Relaxed structures: amorphous SiO2/HfO2 with an oxide layer of 50% Ac and 50% Tm

Each slab has the added oxide between SiO2 below and HfO2 above. Learned potentials melted, quenched and relaxed it. DFT then relaxed only its middle, for up to 12 steps.

A slab (Ac4Hf24O108Si24Tm4), relaxed in r2SCAN:
164
Lattice="10.5 0 0 0 10.5 0 0 0 29" pbc="T T F"
O 6.786 10.088 5.134
O 9.535 0.22 5.339
O 4.285 0.281 5.327
O 1.712 0.873 5.262
O 4.627 8.132 5.393
O 4.343 5.45 5.641
O 7.779 2.079 5.693
O 3.583 2.873 5.686
O 2.183 6.984 5.709
Si 5.308 9.598 5.745
Si 8.001 0.454 5.872
Si 3.167 1.306 5.895
O 9.868 6.897 6.018
Si 0.483 0.132 6.074
Si 3.774 6.914 6.105
O 8.024 4.979 6.285
O 0.832 9.074 6.347
Si 4.42 4.039 6.469
Si 0.841 7.464 6.497
Si 7.532 3.424 6.617
O 5.934 3.531 6.675
Si 8.569 6.41 6.908
O 7.524 7.674 7.15
O 5.565 9.463 7.342
O 7.997 10.326 7.401
O 0.487 0.898 7.521
O 3.092 1.121 7.5
O 3.866 6.94 7.749
Si 7.041 9.083 7.903
O 8.294 2.97 7.969
O 3.903 4.361 7.983
O 1.005 6.893 8.02
O 9.058 6.115 8.418
Si 1.804 0.98 8.465
Si 3.947 5.738 8.856
Si 10.327 6.813 9.129
O 2.147 10.056 9.214
O 5.518 5.699 9.297
O 6.846 8.903 9.497
O 1.915 2.154 9.566
Si 8.195 3.075 9.584
O 10.097 8.351 9.659
O 7.854 4.615 10.04
O 9.586 2.404 10.106
O 6.965 2.189 10.231
O 3.016 5.736 10.179
O 0.098 5.891 10.401
O 4.341 2.467 10.546
Si 6.488 5.374 10.529
O 4.285 8.736 10.482
Si 2.92 9.693 10.614
Si 5.893 8.424 10.753
Si 2.719 2.177 11.035
Si 0.102 8.935 11.099
O 6.543 6.896 11.169
O 9.901 10.437 11.247
Si 5.741 2.668 11.278
O 3.147 0.569 11.421
Si 10.131 1.624 11.435
O 1.701 8.867 11.354
O 5.956 4.281 11.616
Si 2.892 5.319 11.79
O 1.121 1.943 11.901
O 2.726 3.675 11.894
Si 10.437 6.153 11.995
O 6.344 9.211 12.062
O 10.046 7.791 12.162
Tm 7.608 0.38 12.34
O 1.442 5.786 12.502
O 6.124 1.878 12.63
O 9.085 2.036 12.594
O 3.985 6.005 12.7
O 9.33 5.344 12.791
Ac 7.706 7.494 13.652
O 8.421 9.82 13.862
Ac 0.708 3.445 14.089
Ac 7.447 3.508 14.329
O 5.078 3.72 14.743
O 6.831 5.711 14.898
O 0.055 1.546 15.139
Ac 4.357 6.121 15.1
O 3.838 0.93 15.191
O 9.525 4.754 15.505
O 5.753 8.333 15.464
Tm 9.25 0.017 15.643
O 9.189 7.581 15.659
O 2.926 8.213 15.74
O 2.473 4.094 15.791
O 7.469 1.327 15.858
Hf 4.021 2.717 15.933
Hf 4.252 9.624 15.892
Si 9.481 6.134 16.302
O 0.363 6.215 17.245
O 5.531 2.932 17.447
O 0.348 9.986 17.448
Tm 6.824 8.077 17.521
O 5.562 10.021 17.457
O 5.663 6.136 17.567
O 8.339 6.077 17.566
Tm 1.743 8.092 17.632
O 8.191 9.894 17.601
O 3.02 10.012 17.646
O 0.486 2.766 17.75
O 2.954 6.168 17.677
Hf 6.968 1.127 17.797
O 2.971 2.63 17.768
O 8.107 2.96 17.819
Hf 1.7 4.499 17.883
Hf 1.526 1.04 18.119
Hf 6.838 4.566 18.131
Hf 9.549 2.848 19.222
Hf 4.286 6.37 19.177
O 0.181 8.05 19.228
O 5.413 8.106 19.169
Hf 4.326 9.833 19.231
Hf 9.501 9.755 19.168
Hf 4.309 2.782 19.297
O 0.174 4.667 19.324
Hf 9.564 6.399 19.276
O 5.447 1.121 19.37
O 0.152 1.008 19.548
O 5.423 4.528 19.541
O 8.157 1.068 19.588
O 2.859 4.478 19.613
O 8.161 8.027 19.583
O 2.938 8.092 19.592
O 2.868 1.042 19.718
O 8.126 4.65 19.714
O 4.037 2.819 21.325
O 9.288 2.815 21.321
O 4.037 6.317 21.324
O 9.286 6.313 21.322
O 4.037 9.816 21.324
O 9.286 9.813 21.322
O 1.508 2.815 21.52
O 6.759 2.814 21.519
O 1.509 6.316 21.519
O 6.758 6.314 21.517
O 1.509 9.816 21.52
O 6.758 9.814 21.517
Hf 2.621 1.066 21.808
Hf 7.871 1.064 21.804
Hf 2.622 4.567 21.808
Hf 7.872 4.564 21.804
Hf 2.623 8.066 21.807
Hf 7.871 8.065 21.805
Hf 0.034 2.814 22.908
Hf 5.286 2.814 22.909
Hf 0.034 6.314 22.907
Hf 5.285 6.314 22.908
Hf 0.035 9.813 22.909
Hf 5.285 9.813 22.909
O 1.179 1.064 23.332
O 3.987 1.067 23.282
O 6.43 1.064 23.331
O 9.237 1.067 23.279
O 1.178 4.564 23.33
O 3.987 4.571 23.284
O 6.43 4.563 23.33
O 9.237 4.566 23.28
O 1.179 8.065 23.332
O 3.988 8.067 23.283
O 6.431 8.063 23.328
O 9.237 8.065 23.28

A slab (Ac4Hf24O108Si24Tm4), relaxed in r2SCAN:
164
Lattice="10.5 0 0 0 10.5 0 0 0 29" pbc="T T F"
O 10.209 9.089 5.046
O 7.659 10.104 5.036
O 9.969 1.146 5.133
O 5.078 9.391 5.111
O 5.818 1.536 5.151
O 4.571 6.675 5.227
O 2.568 8.235 5.246
O 1.618 2.688 5.396
Si 6.171 0 5.612
O 4.926 4.071 5.597
O 2.42 5.132 5.637
Si 9.177 10.267 5.566
Si 4.148 8.184 5.7
O 7.561 3.459 5.785
Si 1.2 8.951 5.76
O 1.77 10.483 5.772
Si 0.911 1.338 5.902
Si 6.017 2.934 5.99
Si 4.015 5.354 6.015
Si 1.333 4.062 6.231
O 10.188 4.301 6.237
Si 8.727 3.839 6.875
O 0.701 8.116 7.064
O 6.209 0.022 7.242
O 9.097 10.41 7.206
O 4.386 8.223 7.323
O 0.667 1.459 7.502
O 5.759 2.565 7.561
O 4.184 5.686 7.624
O 8.077 5.046 7.736
O 8.884 2.545 7.848
O 1.819 3.884 7.752
Si 9.695 1.157 8.092
Si 5.887 1.155 8.352
Si 4.749 7.035 8.383
O 6.361 6.863 8.593
Si 0.97 7.788 8.599
O 4.376 0.674 8.728
O 1.356 6.298 8.81
Si 7.167 5.489 9.028
Si 1.903 4.707 9.223
O 9.783 0.807 9.646
O 6.781 1.173 9.666
O 6.045 4.576 9.68
O 3.953 7.518 9.707
O 0.41 8.668 9.744
O 3.24 4.849 10.02
O 2.142 10.484 9.957
Si 3.689 0.455 10.127
O 8.249 5.758 10.239
O 0.768 4.158 10.264
O 3.698 1.868 10.842
O 8.011 3.149 10.887
Si 1.292 9.473 10.891
O 4.428 9.787 11.022
Si 7.208 1.777 11.109
Si 3.912 8.236 11.203
Si 9.823 0.929 11.274
Tm 4.896 5.279 11.338
Si 8.123 4.688 11.471
O 2.306 8.448 11.597
O 8.298 0.777 11.776
O 0.091 2.214 11.807
Si 0.439 3.807 11.837
O 0.214 10.17 11.831
O 5.937 1.88 12.118
O 9.583 4.69 12.226
O 4.634 7.262 12.193
Si 4.323 2.263 12.254
O 6.911 4.908 12.486
O 4.263 3.793 12.646
O 1.394 4.115 13.083
O 3.494 1.589 13.405
O 9.445 7.31 14.449
O 8.422 9.971 14.47
Ac 6.6 3.282 14.593
Tm 2.81 3.486 14.63
O 9.163 2.815 14.729
Ac 3.565 10.18 14.882
Ac 9.942 5.068 14.965
O 5.664 1.045 15.145
Si 9.275 8.712 15.126
O 4.599 4.621 15.198
O 2.899 7.903 15.311
O 5.55 8.657 15.546
O 0.187 9.451 15.46
Tm 10.038 1.096 15.604
O 1.85 1.618 15.741
Tm 4.501 6.671 15.804
Hf 6.871 10.136 15.761
O 1.66 4.746 15.925
O 7.564 4.94 16.111
O 8.3 8.537 16.533
O 8.123 1.071 16.723
Ac 1.713 8.363 17.275
O 3.326 10.383 17.392
O 3.211 6.363 17.63
O 0.331 6.369 17.748
O 5.737 6.655 17.748
O 0.463 0.158 17.779
Hf 2.095 1.47 17.834
O 0.544 3.066 17.834
O 5.818 3.103 17.836
O 3.157 3.225 17.759
Hf 1.831 4.824 17.919
Hf 6.943 4.876 17.937
O 6.247 10.121 17.942
Hf 7.155 8.157 18.203
Hf 7.188 1.648 18.375
O 8.241 3.487 18.639
O 8.102 6.329 18.763
O 8.758 8.68 19.246
Hf 4.538 10.118 19.295
Hf 4.418 3.194 19.417
Hf 4.354 6.603 19.397
Hf 9.899 6.772 19.449
O 3.448 8.425 19.369
O 3.412 1.347 19.476
Hf 9.961 2.99 19.477
Hf 10.056 10.195 19.495
O 8.734 1.196 19.556
O 3.207 4.886 19.674
O 5.793 4.891 19.833
O 5.88 1.389 19.928
O 0.378 4.875 19.854
O 5.943 8.341 19.879
O 0.654 8.388 19.857
O 0.759 1.413 19.951
O 9.954 3.132 21.547
O 9.96 6.635 21.55
O 4.705 3.135 21.551
O 4.708 6.633 21.55
O 4.708 10.136 21.552
O 9.957 10.137 21.55
O 1.983 3.134 21.749
O 7.234 3.133 21.747
O 1.987 6.632 21.748
O 7.236 6.634 21.745
O 1.986 10.134 21.748
O 7.235 10.134 21.754
Hf 0.872 1.383 22.033
Hf 6.123 1.383 22.037
Hf 0.873 4.884 22.034
Hf 6.122 4.883 22.034
Hf 0.874 8.383 22.034
Hf 6.124 8.383 22.036
Hf 3.458 3.133 23.139
Hf 8.709 3.132 23.135
Hf 3.46 6.632 23.137
Hf 8.709 6.632 23.135
Hf 3.46 10.134 23.137
Hf 8.712 10.132 23.138
O 4.756 1.385 23.509
O 10.008 1.384 23.507
O 4.755 4.882 23.508
O 10.005 4.883 23.505
O 4.757 8.382 23.508
O 10.007 8.385 23.506
O 2.314 1.384 23.56
O 7.566 1.385 23.562
O 2.313 4.884 23.563
O 7.564 4.883 23.558
O 2.316 8.384 23.559
O 7.565 8.381 23.562

A slab (Ac4Hf24O108Si24Tm4), relaxed in r2SCAN:
164
Lattice="10.5 0 0 0 10.5 0 0 0 30" pbc="T T F"
O 7.376 3.233 5.256
O 6.539 0.26 5.665
Si 7.037 1.801 6.042
O 9.09 5.178 6.157
O 6.461 5.6 6.211
Si 7.638 4.477 6.297
O 8.537 1.467 6.569
O 10.352 9.984 6.626
O 4.227 7.091 6.67
O 6.605 8.215 6.729
O 0.634 2.072 6.85
O 5.668 2.308 6.781
O 10.481 7.232 6.885
Si 6.073 9.755 6.881
Si 5.798 6.813 7.04
O 4.453 9.65 7.018
Si 9.944 0.983 7.156
O 3.15 3.108 7.247
O 2.06 8.692 7.152
O 0.946 4.693 7.258
Si 10.15 5.696 7.282
Si 0.469 8.68 7.402
Si 3.575 8.362 7.488
Si 1.544 3.213 7.588
O 7.687 3.846 7.795
Si 4.573 2.698 7.907
O 6.627 10.364 8.297
O 5.784 6.479 8.647
O 9.738 0.863 8.757
O 5.279 3.87 8.822
O 9.519 5.755 8.775
O 4.537 1.378 8.863
O 0.088 8.867 8.984
O 3.736 7.984 9.077
O 1.504 2.949 9.175
Si 6.876 3.673 9.18
Si 5.978 0.838 9.429
O 6.966 2.118 9.688
Si 10.48 10.318 9.74
Si 4.738 6.889 9.853
O 1.447 0.479 10.136
O 7.582 4.674 10.236
Si 8.946 5.577 10.3
Si 1.774 2.072 10.487
O 4.301 5.453 10.507
O 5.619 0.097 10.782
O 3.251 2.712 10.85
O 8.637 7.019 11.05
O 9.465 10.077 10.952
O 2.027 5.032 11.188
O 5.272 7.715 11.155
Si 3.452 4.296 11.295
O 10.003 4.883 11.33
O 0.795 2.372 11.736
Si 0.828 5.403 12.178
O 0.499 7.069 12.238
Si 5.806 0.225 12.368
Si 8.862 10.214 12.438
Si 9.366 7.262 12.5
O 7.281 10.135 12.629
Si 4.811 7.986 12.698
O 4.059 4.019 12.79
O 5.562 1.705 12.945
O 9.293 1.135 13.016
O 3.29 7.533 13.024
O 4.82 9.615 13.047
Si 0.36 1.607 13.11
O 9.409 8.807 13.132
O 1.165 0.206 13.308
Tm 1.581 8.7 13.63
O 1.234 5.067 13.664
O 8.874 6.312 13.67
Si 4.462 2.651 13.76
O 5.726 7.234 13.79
O 3.317 1.724 14.323
O 0.509 2.487 14.413
O 5.169 3.539 14.913
Ac 3.968 5.749 14.943
Tm 7.493 7.052 15.146
O 2.296 9.226 15.46
Tm 1.608 0.983 15.654
Ac 0.096 4.531 15.759
O 7.17 8.938 15.897
Ac 4.713 9.813 16.142
O 2.012 6.069 16.248
O 6.18 5.926 16.327
O 10.089 0.331 16.486
O 9.166 6.821 16.695
O 8.878 3.089 16.813
Ac 6.572 3.455 16.904
O 3.179 0.974 17.084
O 6.085 1.079 17.082
O 0.995 2.627 17.135
Tm 8.899 9.201 17.067
O 4.16 7.472 17.454
Hf 9.94 1.786 17.919
Hf 2.065 7.175 17.876
O 0.407 8.299 18.145
Hf 5.867 6.561 18.325
O 4.842 4.844 18.511
O 7.77 5.281 18.723
O 0.818 5.647 18.671
O 7.722 7.896 18.701
O 8.173 10.474 18.716
Hf 9.392 6.594 18.779
O 4.511 10.064 18.77
O 0.952 0.418 18.937
Hf 6.232 0.853 19.016
Hf 2.872 1.145 18.991
O 7.254 2.541 19.221
O 4.696 2.073 19.679
O 2.38 2.977 19.669
O 9.902 2.984 19.683
O 2.501 8.001 19.774
O 5.479 7.42 20.064
Hf 0.828 9.312 20.149
Hf 4.302 3.984 20.25
Hf 0.934 4.249 20.219
Hf 8.016 3.995 20.284
O 9.728 7.902 20.326
Hf 8.108 9.167 20.329
Hf 4.253 8.882 20.356
O 9.62 5.283 20.735
O 6.244 10.137 20.745
O 6.159 4.739 20.838
O 2.722 5.18 20.818
O 2.683 10.386 20.771
O 9.658 10.363 20.856
O 0.923 3.908 22.43
O 4.417 3.909 22.428
O 7.92 3.913 22.424
O 0.918 9.159 22.426
O 4.426 9.161 22.424
O 7.917 9.162 22.427
O 0.919 1.184 22.626
O 4.423 1.185 22.62
O 7.921 1.189 22.611
O 0.923 6.434 22.622
O 4.42 6.436 22.618
O 7.92 6.437 22.619
Hf 2.67 0.072 22.909
Hf 6.173 0.069 22.909
Hf 9.668 0.072 22.91
Hf 2.671 5.319 22.914
Hf 6.169 5.321 22.909
Hf 9.67 5.323 22.909
Hf 0.92 2.657 24.014
Hf 4.422 2.654 24.011
Hf 7.92 2.656 24.006
Hf 0.921 7.906 24.009
Hf 4.422 7.905 24.009
Hf 7.92 7.906 24.01
O 2.672 1.506 24.437
O 6.175 1.505 24.434
O 9.666 1.508 24.437
O 2.67 3.947 24.388
O 6.169 3.946 24.379
O 9.669 3.949 24.381
O 2.672 6.758 24.437
O 6.169 6.755 24.436
O 9.67 6.757 24.435
O 2.671 9.199 24.378
O 6.17 9.198 24.385
O 9.665 9.199 24.382

A slab (Ac4Hf24O108Si24Tm4), relaxed in r2SCAN:
164
Lattice="10.5 0 0 0 10.5 0 0 0 30" pbc="T T F"
O 6.931 1.698 5.452
O 6.355 4.455 5.681
O 7.755 9.486 5.676
O 8.863 3.273 5.801
O 6.727 7.056 5.951
O 9.401 7.14 6.039
Si 7.271 3.165 6.096
Si 6.895 0.259 6.253
O 0.881 2.665 6.289
Si 8.002 7.991 6.338
O 5.298 10.439 6.255
O 4.234 6.1 6.366
Si 5.842 5.8 6.497
O 1.516 6.285 6.504
O 3.029 1.208 6.873
Si 10.006 3.238 6.938
O 3.01 3.944 6.896
Si 10.464 6.344 7.045
Si 2.876 5.554 7.089
Si 2.219 2.569 7.207
O 10.113 4.796 7.384
Si 4.367 0.51 7.459
O 7.133 3.147 7.708
O 7.339 0.576 7.812
O 8.03 8.326 7.922
O 6.109 5.636 8.084
O 9.803 2.257 8.256
O 5.075 1.674 8.361
O 4.183 9.731 8.421
O 10.271 7.116 8.469
Si 6.678 1.872 8.579
O 2.779 5.827 8.689
O 1.797 2.549 8.787
Si 8.895 7.682 9.127
Si 0.415 2.046 9.408
Si 6.285 6.314 9.521
O 5.339 7.616 9.564
Si 4.149 8.745 9.722
O 0.501 0.486 9.827
O 7.872 6.678 9.907
O 2.722 7.964 9.987
O 6.909 2.301 10.084
Si 2.522 6.338 10.21
O 9.337 8.832 10.164
O 0.009 3.04 10.624
O 6.01 5.215 10.695
O 1.16 5.599 10.75
Si 9.879 10.241 10.754
O 4.52 9.598 11.017
O 8.768 0.782 11.127
O 3.633 5.968 11.334
Tm 8.339 2.74 11.458
Si 0.46 4.378 11.63
O 9.375 4.738 11.945
Si 5.073 5.654 11.988
O 3.92 1.385 12.218
O 0.123 9.922 12.18
Si 4.252 10.293 12.444
Tm 8.223 6.438 12.596
O 5.939 6.818 12.711
O 1.298 3.678 12.764
O 10 7.442 12.847
O 4.953 4.519 13.13
O 5.777 10.394 13.162
Si 9.88 8.953 13.263
Tm 5.214 2.453 13.424
O 7.397 2.575 13.413
O 8.242 9.227 13.382
O 3.098 9.753 13.371
Ac 1.638 1.296 13.628
Si 6.898 9.768 14.176
O 9.683 1.801 14.598
O 8.052 6.104 14.62
O 0.215 9.401 14.597
Si 8.102 2.005 14.786
O 7.334 0.55 15.111
O 4.017 2.185 15.085
Ac 5.455 6.3 15.233
O 6.326 8.661 15.189
O 0.592 7.029 15.911
O 1.714 1.123 15.995
Si 0.225 8.605 16
O 7.808 2.902 16.1
O 2.48 3.874 16.442
Hf 8.991 6.325 16.375
Si 3.89 3.048 16.457
O 5.126 4.097 16.485
O 9.169 8.487 16.537
O 10.181 4.799 16.849
O 3.281 6.711 16.931
O 7.13 5.941 17.046
Ac 10.246 2.323 17.052
Hf 1.637 5.537 17.166
O 1.035 9.359 17.19
O 4.137 9.445 17.402
Hf 2.662 0.387 17.493
Ac 6.71 9.295 17.622
O 4.08 1.972 17.764
Tm 6.85 3.995 17.758
O 9.134 0.181 18.174
O 9.211 6.929 18.478
Hf 3.369 7.957 18.513
O 1.431 1.521 18.649
O 1.351 7.303 18.749
O 8.4 2.694 18.848
O 5.222 7.251 18.816
Hf 10.158 8.794 18.816
O 1.816 4.762 18.975
O 6.368 0.605 19.21
O 5.147 3.981 19.466
O 2.558 9.775 19.455
O 8.214 8.921 19.712
O 7.348 5.094 19.846
Hf 5.077 2.048 19.914
Hf 8.455 0.596 19.995
Hf 5.258 5.933 20.311
Hf 8.494 6.787 20.313
O 10.373 10.107 20.338
Hf 1.548 0.708 20.413
Hf 1.294 6.022 20.356
O 9.976 5.039 20.486
Hf 8.625 3.624 20.559
O 3.314 6.78 20.619
O 3.309 1.861 20.847
O 10.017 2.079 20.883
O 10.341 7.504 20.876
O 6.899 2.326 20.954
O 6.632 7.223 20.995
O 1.502 0.745 22.539
O 5.004 0.746 22.538
O 8.5 0.739 22.536
O 1.496 5.994 22.536
O 5.002 5.996 22.534
O 8.505 5.989 22.534
O 1.502 3.27 22.727
O 5.002 3.271 22.725
O 8.502 3.265 22.73
O 1.502 8.52 22.728
O 5.002 8.522 22.725
O 8.503 8.516 22.727
Hf 3.252 2.154 23.02
Hf 6.751 2.152 23.02
Hf 10.252 2.151 23.019
Hf 3.25 7.406 23.017
Hf 6.751 7.403 23.015
Hf 10.251 7.4 23.02
Hf 1.501 4.738 24.118
Hf 5.002 4.739 24.116
Hf 8.502 4.737 24.119
Hf 1.502 9.987 24.12
Hf 5.003 9.988 24.119
Hf 8.502 9.985 24.119
O 3.252 0.779 24.49
O 6.752 0.779 24.494
O 10.25 0.777 24.491
O 3.252 3.589 24.545
O 6.749 3.589 24.545
O 10.253 3.586 24.545
O 3.25 6.03 24.486
O 6.751 6.03 24.486
O 10.249 6.027 24.495
O 3.253 8.838 24.546
O 6.751 8.837 24.542
O 10.252 8.836 24.547

A slab (Ac4Hf24O108Si24Tm4), relaxed in r2SCAN:
164
Lattice="10.5 0 0 0 10.5 0 0 0 30" pbc="T T F"
O 0.493 5.216 5.414
O 2.573 7.153 5.601
O 10.473 7.84 5.856
O 10.097 2.412 6.017
Si 1.056 6.641 6.039
O 5.292 7.533 6.121
O 3.752 9.564 6.154
O 7.954 8.522 6.267
Si 0.107 3.94 6.406
O 7.368 5.939 6.481
Si 3.743 7.962 6.454
O 5.491 1.182 6.62
Si 6.806 7.455 6.737
O 10.063 10.273 6.744
Si 9.496 8.738 6.809
O 2.925 1.389 6.893
Si 4.159 0.345 7.046
Si 9.605 1.288 7.125
O 1.523 3.655 7.11
O 8.011 1.134 7.154
O 6.892 3.44 7.274
O 9.396 4.462 7.343
Si 7.82 4.749 7.507
Si 6.64 1.864 7.551
O 1.114 6.364 7.631
Si 2.595 2.684 7.783
O 3.295 7.754 8.018
O 3.906 3.559 8.102
O 6.683 7.696 8.349
O 9.544 8.254 8.37
O 10.08 1.79 8.619
O 5.128 5.672 8.57
O 4.412 10.347 8.582
Si 2.109 6.927 8.763
O 7.615 5.301 9.025
O 6.284 1.548 9.117
O 2.072 2.208 9.219
Si 4.027 4.717 9.223
Si 6.416 6.373 9.233
O 2.72 5.635 9.514
O 1.267 7.885 9.75
Si 5.281 0.382 9.821
Si 0.582 2.431 9.792
Si 10.136 7.834 9.841
O 0.136 3.968 9.978
O 9.697 6.35 10.245
O 4.648 4 10.479
O 6.328 10.047 10.731
Tm 6.582 3.325 10.795
O 6.2 6.581 10.805
O 4.185 0.892 10.891
Si 9.798 4.918 11.015
O 9.665 8.811 11.046
O 0.792 1.834 11.281
O 8.384 4.212 11.306
O 7.387 1.716 11.898
Si 6.823 0.249 12.173
Si 4.004 0.264 12.408
Si 6.151 6.13 12.382
O 10.391 5.07 12.497
O 3.907 9.151 12.506
Si 1.723 2.277 12.575
O 6.053 4.499 12.619
Si 9.409 9.117 12.618
O 2.607 3.565 12.697
O 7.861 9.662 12.812
O 2.701 0.993 13.006
O 10.376 10.353 13.031
O 5.475 0.545 13.09
O 7.526 6.556 13.066
O 4.768 6.727 13.065
O 0.507 2.364 13.718
O 9.639 7.976 13.744
Si 4.477 8.227 13.756
Ac 8.151 3.919 13.915
Si 10.264 0.982 14.161
Tm 0.489 6.058 14.232
Ac 4.167 4.181 14.435
O 8.726 1.38 14.486
O 5.852 8.637 14.456
O 2.417 5.793 14.792
Tm 7.64 7.717 14.857
O 3.348 8.311 14.898
O 6.383 2.617 15.249
O 6.576 5.64 15.335
O 0.507 0.658 15.544
O 10.163 4.626 15.751
Hf 7.421 1.206 16.06
O 0.555 7.223 16.052
Hf 2.665 7.125 16.325
O 2.753 3.244 16.404
O 7.822 9.633 16.46
Tm 0.678 2.582 16.625
O 4.244 5.727 16.779
O 8.301 6.707 16.897
O 8.791 2.234 17.093
Ac 10.474 9.375 17.058
Hf 6.299 5.936 17.215
Hf 10.046 5.906 17.466
O 2.237 8.577 17.755
O 1.824 6.035 17.945
Hf 3.022 4.377 18.02
O 6.657 0.993 18.064
O 6.072 7.775 18.167
O 0.913 0.868 18.345
O 6.417 4.24 18.291
O 1.097 3.735 18.368
Hf 7.173 9.597 18.508
O 10.353 7.496 18.736
Hf 7.829 2.817 18.824
O 9.148 4.577 18.863
O 8.979 10.016 19.111
O 3.837 3.028 19.317
O 4.146 5.747 19.421
Hf 1.698 7.53 19.52
Ac 3.271 0.514 19.826
O 3.557 8.513 19.999
Hf 10.392 0.601 20.056
O 9.278 2.313 20.089
Hf 0.167 3.945 20.114
Hf 5.305 4.173 20.145
Hf 5.227 7.488 20.083
O 6.561 2.595 20.44
O 6.374 9.219 20.354
O 1.228 5.695 20.526
O 1.206 9.506 20.476
O 1.303 2.198 20.623
O 6.417 5.849 20.617
O 5.187 0.565 22.206
O 10.438 0.562 22.202
O 5.188 4.069 22.208
O 10.439 4.063 22.198
O 5.187 7.565 22.209
O 10.436 7.562 22.199
O 2.467 0.561 22.406
O 7.717 0.561 22.392
O 2.469 4.06 22.402
O 7.718 4.061 22.393
O 2.468 7.563 22.404
O 7.714 7.559 22.4
Hf 1.355 2.311 22.687
Hf 6.602 2.311 22.683
Hf 1.355 5.811 22.684
Hf 6.6 5.809 22.691
Hf 1.354 9.311 22.687
Hf 6.602 9.311 22.686
Hf 3.942 0.561 23.794
Hf 9.188 0.559 23.784
Hf 3.94 4.061 23.795
Hf 9.19 4.059 23.783
Hf 3.94 7.561 23.796
Hf 9.191 7.558 23.785
O 2.795 2.312 24.219
O 5.237 2.315 24.16
O 8.044 2.309 24.207
O 10.486 2.314 24.158
O 2.794 5.812 24.215
O 5.237 5.812 24.17
O 8.045 5.807 24.213
O 10.486 5.809 24.155
O 2.796 9.312 24.218
O 5.239 9.314 24.164
O 8.046 9.312 24.208
O 10.487 9.308 24.158

A slab (Ac4Hf24O108Si24Tm4), relaxed in r2SCAN:
164
Lattice="10.5 0 0 0 10.5 0 0 0 30" pbc="T T F"
O 1.396 0.926 5.447
O 4.021 1.155 5.488
O 2.792 8.955 5.493
O 6.609 2.054 5.642
O 0.823 3.657 5.752
Si 2.76 0.124 5.907
O 9.337 1.757 5.894
O 4.261 6.503 5.944
O 4.731 3.863 6.017
Si 0.438 2.083 6.137
Si 5.057 2.26 6.175
O 1.676 6.366 6.341
Si 2.963 7.455 6.324
Si 7.914 2.068 6.647
O 9.622 5.495 6.553
Si 0.707 5.04 6.69
Si 5.08 5.308 6.742
O 6.716 5.609 6.754
Si 8.201 5.135 7.323
O 8.079 3.522 7.351
O 2.84 0.066 7.526
O 0.707 1.94 7.719
O 7.493 1.018 7.838
O 5.08 1.998 7.787
O 3.342 8.028 7.801
O 5.368 9.921 8.101
O 1.086 4.467 8.203
O 4.499 5.243 8.271
Si 3.788 9.513 8.294
Si 6.01 0.874 8.517
O 8.447 5.785 8.78
Si 0.792 3.009 8.922
O 2.015 2.195 9.755
O 3.31 10.031 9.791
Si 4.718 5.197 9.874
O 10.067 3.151 9.966
O 6.071 1.31 10.069
Si 7.801 6.065 10.226
O 6.184 5.804 10.265
O 4.781 3.671 10.385
Si 2.656 0.887 10.513
O 3.39 5.97 10.487
O 8.036 7.645 10.455
Si 5.257 2.312 11.102
O 1.004 4.848 11.212
O 8.733 5.085 11.16
Si 10.031 4.13 11.28
O 3.908 1.435 11.411
O 1.605 0.286 11.582
Si 2.259 5.766 11.659
Si 8.099 8.215 11.98
O 9.706 8.489 12.233
O 1.522 7.09 12.284
O 7.16 9.412 12.356
O 5.998 2.477 12.51
O 9.933 3.383 12.706
O 3.162 5.106 12.825
O 7.666 6.824 12.768
Si 0.436 7.981 13.108
Si 1.442 0.313 13.202
O 10.468 0.908 13.496
Ac 5.276 10.416 13.454
O 1.366 9.206 13.691
O 5.28 6.616 13.832
O 2.671 0.924 13.989
Si 9.898 2.358 13.98
Si 4.003 5.583 14.121
Si 6.902 6.598 14.163
Tm 6.451 3.176 14.54
O 10.314 7.322 14.488
O 8.422 2.164 14.61
O 4.552 4.316 14.925
O 7.262 5.243 14.956
O 2.972 6.308 15.14
O 7.548 7.815 15.072
O 0.333 2.777 15.24
O 5.583 1.457 15.254
O 4.25 9.454 15.295
Si 9.126 7.89 15.601
Tm 2.581 8.444 15.685
O 9.44 9.362 16.089
Ac 3.47 1.39 16.339
Ac 0.515 4.952 16.396
O 9.257 6.72 16.696
Ac 9.382 1.114 16.889
Tm 4.076 5.42 17.017
O 2.053 9.937 17.119
O 2.493 3.766 17.224
Tm 7.428 5.6 17.227
O 9.086 3.848 17.319
O 5.828 4.02 17.278
O 5.6 6.97 17.518
O 2.705 7.29 17.556
O 4.028 2.03 18.826
O 0.469 2.214 18.835
Hf 2.072 8.766 18.804
O 7.573 2.105 18.872
O 7.729 7.267 18.926
Hf 5.896 8.433 18.889
O 7.509 9.827 18.867
O 0.12 10.076 18.912
O 0.557 4.756 19.034
O 0.392 7.535 19.015
O 4.146 9.546 18.966
O 4.011 4.697 19.108
Hf 5.79 3.334 19.215
O 7.491 4.669 19.201
Hf 2.26 3.376 19.26
Hf 9.259 3.446 19.347
Hf 9.233 8.593 19.439
Hf 4.047 0.582 20.431
O 5.637 7.145 20.414
O 2.445 7.162 20.4
Hf 7.454 0.712 20.485
Hf 0.505 0.803 20.493
Hf 0.595 6.133 20.523
O 2.287 1.867 20.647
Hf 3.99 5.963 20.649
Hf 7.527 6.057 20.62
O 5.736 1.834 20.663
O 9.249 1.882 20.732
O 2.179 9.864 20.778
O 9.278 7.177 20.92
O 2.246 4.632 20.994
O 5.764 4.604 21.004
O 9.28 4.678 20.987
O 5.81 9.84 20.953
O 9.175 9.851 21.023
O 0.499 0.507 22.644
O 4.009 0.507 22.646
O 7.499 0.508 22.647
O 0.504 5.758 22.644
O 4.007 5.756 22.645
O 7.501 5.758 22.645
O 0.504 3.227 22.833
O 4.006 3.226 22.835
O 7.508 3.228 22.837
O 0.499 8.478 22.847
O 4.003 8.478 22.844
O 7.498 8.476 22.846
Hf 2.255 4.341 23.122
Hf 5.756 4.344 23.122
Hf 9.255 4.342 23.123
Hf 2.251 9.589 23.128
Hf 5.751 9.594 23.133
Hf 9.248 9.59 23.13
Hf 0.502 1.754 24.227
Hf 4.003 1.755 24.229
Hf 7.503 1.756 24.231
Hf 0.5 7.001 24.233
Hf 4.002 7.002 24.233
Hf 7.498 7.002 24.234
O 2.252 0.455 24.6
O 5.752 0.459 24.61
O 9.249 0.456 24.603
O 2.252 2.897 24.646
O 5.754 2.902 24.648
O 2.251 5.702 24.6
O 5.752 5.704 24.604
O 9.252 5.704 24.602
O 9.256 2.9 24.653
O 2.251 8.145 24.656
O 5.749 8.149 24.662
O 9.247 8.146 24.658
